Relaxed crystal structures

VRu (Pm-3m), relaxed in r2SCAN:
{"group": "Pm-3m", "cell": {"a": 2.997}, "sites": [["V", "1a", 0, 0, 0], ["Ru", "1b", 0.5, 0.5, 0.5]]}

VRu (Pm-3m), no spin, relaxed in r2SCAN:
{"group": "Pm-3m", "cell": {"a": 2.986}, "sites": [["V", "1a", 0, 0, 0], ["Ru", "1b", 0.5, 0.5, 0.5]]}

VZn3 (P4/mmm), relaxed in r2SCAN:
{"group": "P4/mmm", "cell": {"a": 3.876, "c": 3.699}, "sites": [["V", "1a", 0, 0, 0], ["Zn", "1c", 0.5, 0.5, 0], ["Zn", "2e", 0, 0.5, 0.5]]}

VOs (Pm-3m), relaxed in r2SCAN:
{"group": "Pm-3m", "cell": {"a": 3.009}, "sites": [["V", "1a", 0, 0, 0], ["Os", "1b", 0.5, 0.5, 0.5]]}

VOs (Pm-3m), no spin, relaxed in r2SCAN:
{"group": "Pm-3m", "cell": {"a": 3.002}, "sites": [["V", "1a", 0, 0, 0], ["Os", "1b", 0.5, 0.5, 0.5]]}

VAu3 (Pm-3m), relaxed in r2SCAN:
{"group": "Pm-3m", "cell": {"a": 4.089}, "sites": [["V", "1a", 0, 0, 0], ["Au", "3c", 0, 0.5, 0.5]]}

VCo3 (Pm-3m), relaxed in r2SCAN:
{"group": "Pm-3m", "cell": {"a": 3.513}, "sites": [["V", "1a", 0, 0, 0], ["Co", "3c", 0, 0.5, 0.5]]}

VCo (Pm-3m), relaxed in r2SCAN:
{"group": "Pm-3m", "cell": {"a": 2.889}, "sites": [["V", "1a", 0, 0, 0], ["Co", "1b", 0.5, 0.5, 0.5]]}

VRh (Pm-3m), relaxed in r2SCAN:
{"group": "Pm-3m", "cell": {"a": 3.031}, "sites": [["V", "1a", 0, 0, 0], ["Rh", "1b", 0.5, 0.5, 0.5]]}

VNi3 (Pm-3m), relaxed in r2SCAN:
{"group": "Pm-3m", "cell": {"a": 3.53}, "sites": [["V", "1a", 0, 0, 0], ["Ni", "3c", 0, 0.5, 0.5]]}

VZn (P4/mmm), relaxed in r2SCAN:
{"group": "P4/mmm", "cell": {"a": 3.257, "c": 2.714}, "sites": [["V", "1a", 0, 0, 0], ["Zn", "1d", 0.5, 0.5, 0.5]]}

VReGa8 (Pm-3m), relaxed in r2SCAN:
{"group": "Pm-3m", "cell": {"a": 5.735}, "sites": [["V", "1a", 0, 0, 0], ["Re", "1b", 0.5, 0.5, 0.5], ["Ga", "8g", 0.2467, 0.2467, 0.2467]]}
